Relaxed point defects in V2C (Pbcn)

Each is one defect in a periodic cell, named by the atoms that it adds and removes. Nearby atoms may have rearranged, and its site needn't be the most stable one. Unless it was free, the lattice is the bulk crystal's, which may come from another functional.

One interstitial S atom (C24SV48), relaxed in r2SCAN with the lattice free:
73
Lattice="-9.0642 11.5529 0.0131 13.594 -17.3254 5.0117 13.5975 0.0009 -0.0063" pbc="T T T"
V 1.099 0.643 0.345
V 5.632 0.657 0.321
V 10.193 0.657 0.325
V 1.168 3.532 0.336
V 5.711 3.547 0.334
V 10.25 3.545 0.323
V -3.425 6.422 0.342
V 5.667 6.421 0.33
V -3.367 9.289 0.33
V 5.743 9.33 0.318
V 1.119 9.352 0.408
V 1.08 6.455 0.478
C 4.533 -3.65 1.205
C 8.892 -3.616 1.213
C 11.321 -3.637 1.234
C 13.775 -3.628 1.225
C 6.79 -0.779 1.151
C 2.278 -0.746 1.216
C 11.35 -0.734 1.204
C 0.007 2.143 1.214
C 4.524 2.14 1.207
C 9.092 2.165 1.19
C -2.265 5.024 1.221
C 6.823 5.026 1.209
C 2.255 5.006 1.256
V 8.11 0.561 1.913
V 12.494 -2.207 2.041
V 7.954 -5.142 2.101
V 12.447 -5.053 2.072
V 17.046 -5.133 2.077
V 3.375 -2.244 2.083
V 7.863 -2.249 2.119
V 3.428 0.644 2.085
V 12.511 0.653 2.081
V -1.169 3.532 2.094
V 3.35 3.539 2.091
V 7.902 3.537 2.092
V 5.542 -0.801 2.728
V 10.233 -9.367 2.837
V 19.328 -9.355 2.819
V 14.698 -9.245 2.812
V 5.634 -6.463 2.84
V 14.717 -6.453 2.824
V 10.139 -6.483 2.866
V 5.682 -3.61 2.855
V 10.169 -3.633 2.858
V 14.789 -3.571 2.867
V 1.113 -0.692 2.855
V 10.195 -0.708 2.859
S 15.895 -10.877 3.649
C 11.336 -10.852 3.716
C 20.419 -10.849 3.701
C 9.058 -7.972 3.714
C 13.578 -7.912 3.722
C 18.164 -7.945 3.697
C 6.793 -5.082 3.737
C 11.316 -5.056 3.73
C 15.877 -5.075 3.711
C 4.515 -2.206 3.74
C 9.063 -2.195 3.723
C 13.616 -2.17 3.719
V 12.462 -6.468 4.544
V 12.434 -15.14 4.592
V 16.953 -15.149 4.602
V 21.517 -15.115 4.567
V 12.481 -12.259 4.6
V 21.577 -12.24 4.588
V 7.909 -9.365 4.59
V 12.411 -9.345 4.567
V 7.972 -6.473 4.604
V 17.047 -6.467 4.575
V 17.143 -12.329 4.715
V 17.068 -9.321 4.656
